Relaxed surfaces of Ba2K2O3 (R-3m)

Miller indices refer to the conventional cell with roughly a = 4.0 Å, c = 31.4 Å. A slab's termination, or an adsorbate's site, needn't be the most stable one. Unless it was free, the lattice is the bulk crystal's, which may come from another functional.

A (0001) slab (2 Ba, 2 K and 3 O atoms), relaxed in r2SCAN+rVV10:
7
Lattice="4.0173 0 0 -2.0087 3.4791 0 0 0 24.2004" pbc="T T F"
K 0 0 7.844
O 2.009 1.16 9.028
Ba 0 2.319 10.554
O 0 0 12.1
Ba 2.009 1.16 13.646
O 0 2.319 15.172
K 0 0 16.356

A (0001) slab (4 Ba, 4 K and 6 O atoms), relaxed in r2SCAN+rVV10 with the first 8 atoms held:
14
Lattice="4.0173 0 0 -2.0087 3.4791 0 0 0 34.6626" pbc="T T F"
O 0 0 12.1
Ba 2.009 1.16 13.647
O 0 2.319 15.186
K 0 0 16.3
K 0 2.319 18.362
O 0 0 19.476
Ba 2.009 1.16 21.016
O 0 2.319 22.562
K 0 0 7.844
O 2.009 1.16 9.028
Ba 0 2.319 10.554
Ba 0 0 24.108
O 2.009 1.16 25.634
K 0 2.319 26.818
